Relaxed structures: I4/mcm BaTe2(100) on Pmn21 Cu2ZnSiS4(010)

2 cells of BaTe2(100) on 3 of Cu2ZnSiS4(010), with [010] along [100]; the film is strained by +2.3% and +1.1% in the plane and −1.3% along its normal. The learned potential PET-MAD placed the film on the substrate, for up to three pairs of terminations. DFT then relaxed up to 6 Å on each side of the interface, with the rest of the substrate held and the rest of the film rigid, and the same atoms of each slab alone.

The interface (28 Ba, 36 Cu, 72 S, 18 Si, 56 Te and 18 Zn atoms), relaxed in r2SCAN+rVV10:
228
Lattice="0 7.283 0 -18.2957 0 0 0 0 56" pbc="T T F"
S -17.584 1.728 6.731
S -11.485 1.728 6.731
S -5.386 1.728 6.731
S -17.582 5.562 6.73
S -11.483 5.562 6.73
S -5.385 5.562 6.73
Cu -15.509 1.819 7.421
Cu -9.411 1.819 7.421
Cu -3.312 1.819 7.421
Cu -15.51 5.462 7.424
Cu -9.411 5.462 7.424
Cu -3.313 5.462 7.424
Si -18.221 0.003 7.815
S -14.282 0 7.75
Si -12.122 0.003 7.815
S -8.183 0 7.75
Si -6.024 0.003 7.815
S -2.085 0 7.75
Zn -18.162 3.647 7.953
Zn -12.063 3.647 7.953
Zn -5.965 3.647 7.953
S -14.443 3.641 8.092
S -8.345 3.641 8.092
S -2.246 3.641 8.092
S -17.541 0.004 9.865
Zn -15.201 0.002 9.911
S -11.442 0.004 9.865
Zn -9.102 0.002 9.911
S -5.343 0.004 9.865
Zn -3.004 0.002 9.911
S -17.337 3.643 10.134
Si -15.198 3.643 10.093
S -11.239 3.643 10.134
Si -9.099 3.643 10.093
S -5.14 3.643 10.134
Si -3.001 3.643 10.093
Cu -12.203 1.79 11.049
Cu -6.104 1.79 11.049
Cu -0.006 1.79 11.049
Cu -12.203 5.499 11.047
Cu -6.105 5.499 11.047
Cu -0.006 5.499 11.047
S -14.467 1.901 11.112
S -8.369 1.901 11.112
S -2.27 1.901 11.112
S -14.467 5.387 11.111
S -8.369 5.387 11.111
S -2.27 5.387 11.111
S -17.525 1.729 13.21
S -11.426 1.729 13.21
S -5.328 1.729 13.21
S -17.525 5.554 13.21
S -11.426 5.554 13.21
S -5.328 5.554 13.21
Cu -15.264 1.84 13.253
Cu -9.166 1.84 13.253
Cu -3.067 1.84 13.253
Cu -15.264 5.443 13.253
Cu -9.166 5.443 13.253
Cu -3.067 5.443 13.253
S -14.292 0 14.192
S -8.194 0 14.192
S -2.095 0 14.192
Si -18.25 0 14.256
Si -12.152 0 14.256
Si -6.053 0 14.256
Zn -18.258 3.642 14.375
S -14.494 3.642 14.424
Zn -12.16 3.642 14.375
S -8.395 3.642 14.424
Zn -6.061 3.642 14.375
S -2.297 3.642 14.424
S -17.543 0 16.27
Zn -15.209 0 16.319
S -11.445 0 16.27
Zn -9.11 0 16.319
S -5.346 0 16.27
Zn -3.012 0 16.319
Si -15.201 3.642 16.437
Si -9.103 3.642 16.437
Si -3.004 3.642 16.437
S -17.341 3.642 16.501
S -11.243 3.642 16.501
S -5.144 3.642 16.501
Cu -12.215 1.802 17.44
Cu -6.117 1.802 17.44
Cu -0.018 1.802 17.44
Cu -12.215 5.481 17.44
Cu -6.117 5.481 17.44
Cu -0.018 5.481 17.44
S -14.476 1.912 17.484
S -8.377 1.912 17.484
S -2.279 1.912 17.484
S -14.476 5.37 17.484
S -8.377 5.37 17.484
S -2.279 5.37 17.484
S -5.323 1.679 19.57
Cu -3.067 1.746 19.624
S -17.527 1.765 19.61
S -11.446 1.783 19.59
Cu -9.189 1.78 19.622
Cu -9.17 5.45 19.638
Cu -3.063 5.425 19.643
S -5.328 5.485 19.578
S -17.532 5.561 19.608
Cu -15.279 5.557 19.615
S -11.431 5.584 19.585
Cu -15.259 1.871 19.651
Si -12.164 0.037 20.622
S -14.307 0.053 20.638
Si -6.056 7.228 20.606
S -2.087 7.239 20.622
S -8.2 7.264 20.606
Si -18.236 0.018 20.652
S -8.422 3.601 20.746
Zn -6.092 3.571 20.747
S -2.293 3.574 20.73
S -14.515 3.744 20.74
Zn -18.251 3.667 20.84
Zn -12.177 3.702 20.792
S -11.409 0.046 22.619
S -5.313 7.207 22.604
S -17.494 0.057 22.665
Si -3.006 3.488 22.737
Si -9.056 3.632 22.786
Si -15.13 3.819 22.787
Zn -9.065 7.234 22.783
Zn -2.967 7.211 22.783
Zn -15.133 0.072 22.853
S -5.158 3.327 22.884
S -11.203 3.885 22.939
S -17.315 3.866 23.015
Cu -12.273 1.994 23.187
Cu -6.128 5.248 23.192
Cu -0.116 1.98 23.307
S -14.393 2.1 23.782
S -2.446 5.198 23.844
S -8.227 5.295 23.828
Cu -6.248 1.552 23.899
S -8.488 1.914 23.915
S -2.248 1.86 23.91
Cu -0.204 5.703 23.875
S -14.459 5.438 23.997
Cu -12.204 5.712 24.055
Te -10.688 6.066 26.12
Te -5.501 1.101 26.291
Te -0.924 6.272 26.342
Te -15.091 0.749 26.355
Ba -8.186 3.498 26.803
Ba -3.285 3.676 26.819
Ba -12.893 3.465 26.902
Ba -17.108 3.58 26.998
Te -5.808 5.963 27.682
Te -10.579 1.02 27.792
Te -1.033 1.189 28.018
Te -14.993 5.989 28.177
Te -5.771 2.763 29.328
Te -10.449 4.407 29.405
Te -14.959 2.543 29.541
Te -1.175 4.504 29.493
Ba -8.105 7.17 30.441
Ba -3.52 7.208 30.425
Ba -12.671 7.173 30.511
Ba -17.226 7.19 30.577
Te -10.404 2.551 31.512
Te -1.256 2.551 31.512
Te -14.924 4.536 31.517
Te -5.776 4.536 31.517
Te -14.93 0.9 33.11
Te -5.782 0.9 33.11
Te -10.408 6.198 33.104
Te -1.26 6.198 33.104
Ba -17.244 3.547 34.071
Ba -12.666 3.547 34.109
Ba -8.096 3.547 34.071
Ba -3.518 3.547 34.109
Te -10.35 0.894 35.075
Te -1.202 0.894 35.075
Te -14.978 6.192 35.069
Te -5.83 6.192 35.069
Te -14.982 2.556 36.662
Te -5.834 2.556 36.662
Te -10.356 4.542 36.668
Te -1.208 4.542 36.668
Ba -12.67 7.189 37.629
Ba -3.522 7.189 37.629
Ba -17.24 7.188 37.667
Ba -8.092 7.188 37.667
Te -10.404 2.551 38.627
Te -1.256 2.551 38.627
Te -14.924 4.536 38.633
Te -5.776 4.536 38.633
Te -14.93 0.9 40.225
Te -5.782 0.9 40.225
Te -10.408 6.198 40.219
Te -1.26 6.198 40.219
Ba -17.244 3.547 41.187
Ba -12.666 3.547 41.225
Ba -8.096 3.547 41.187
Ba -3.518 3.547 41.225
Te -10.35 0.894 42.19
Te -1.202 0.894 42.19
Te -14.978 6.192 42.185
Te -5.83 6.192 42.185
Te -14.982 2.556 43.777
Te -5.834 2.556 43.777
Te -10.356 4.542 43.783
Te -1.208 4.542 43.783
Ba -17.24 7.188 44.808
Ba -12.672 7.187 44.784
Ba -8.092 7.188 44.808
Ba -3.525 7.187 44.784
Te -10.374 2.58 45.763
Te -1.226 2.58 45.763
Te -14.956 4.508 45.77
Te -5.808 4.508 45.77
Te -14.951 0.851 47.474
Te -5.803 0.851 47.474
Te -10.386 6.25 47.475
Te -1.238 6.25 47.475
Ba -17.246 3.546 48.209
Ba -12.665 3.546 48.206
Ba -8.098 3.546 48.209
Ba -3.517 3.546 48.206
Te -10.382 1.052 49.323
Te -1.234 1.052 49.323
Te -14.951 6.04 49.31
Te -5.803 6.04 49.31

The strained slab of I4/mcm BaTe2(100) alone (28 Ba and 56 Te atoms), relaxed in r2SCAN+rVV10:
84
Lattice="0 7.283 0 -18.2957 0 0 0 0 38.4" pbc="T T F"
Te -14.95 1.049 7.531
Te -5.803 1.048 7.529
Te -10.368 6.047 7.531
Te -1.224 6.045 7.532
Ba -17.237 3.545 8.634
Ba -12.664 3.547 8.631
Ba -8.087 3.546 8.634
Ba -3.517 3.545 8.631
Te -1.225 0.849 9.372
Te -10.371 0.851 9.376
Te -14.956 6.243 9.37
Te -5.807 6.243 9.37
Te -14.943 2.587 11.077
Te -5.795 2.586 11.078
Te -10.377 4.512 11.08
Te -1.23 4.508 11.079
Ba -12.668 7.192 12.036
Ba -3.519 7.191 12.035
Ba -17.239 7.186 12.059
Ba -8.091 7.186 12.06
Te -10.401 2.552 13.06
Te -1.253 2.552 13.06
Te -14.92 4.537 13.065
Te -5.772 4.537 13.065
Te -14.927 0.902 14.658
Te -5.779 0.902 14.658
Te -10.404 6.199 14.652
Te -1.257 6.199 14.652
Ba -17.241 3.549 15.619
Ba -8.093 3.549 15.619
Ba -12.662 3.548 15.657
Ba -3.515 3.548 15.657
Te -10.346 0.896 16.623
Te -1.198 0.896 16.623
Te -14.975 6.194 16.618
Te -5.827 6.194 16.618
Te -14.978 2.558 18.21
Te -5.83 2.558 18.21
Te -10.353 4.543 18.216
Te -1.205 4.543 18.216
Ba -17.236 7.19 19.215
Ba -12.667 7.19 19.177
Ba -8.089 7.19 19.215
Ba -3.519 7.19 19.177
Te -10.401 2.552 20.176
Te -1.253 2.552 20.176
Te -14.92 4.537 20.181
Te -5.772 4.537 20.181
Te -14.927 0.902 21.774
Te -5.779 0.902 21.774
Te -10.404 6.199 21.768
Te -1.257 6.199 21.768
Ba -17.241 3.549 22.735
Ba -8.093 3.549 22.735
Ba -12.662 3.548 22.773
Ba -3.515 3.548 22.773
Te -10.346 0.896 23.739
Te -1.198 0.896 23.739
Te -14.975 6.194 23.733
Te -5.827 6.194 23.733
Te -14.978 2.558 25.326
Te -5.83 2.558 25.326
Te -10.353 4.543 25.332
Te -1.205 4.543 25.332
Ba -12.669 7.189 26.332
Ba -3.521 7.189 26.332
Ba -17.237 7.19 26.357
Ba -8.089 7.19 26.357
Te -10.371 2.582 27.312
Te -1.223 2.582 27.312
Te -14.953 4.51 27.319
Te -5.805 4.51 27.319
Te -14.948 0.853 29.022
Te -5.8 0.853 29.022
Te -10.383 6.252 29.023
Te -1.235 6.252 29.023
Ba -17.243 3.547 29.757
Ba -12.662 3.547 29.755
Ba -8.095 3.547 29.757
Ba -3.514 3.547 29.755
Te -10.379 1.054 30.871
Te -1.231 1.054 30.871
Te -14.948 6.041 30.858
Te -5.8 6.041 30.858
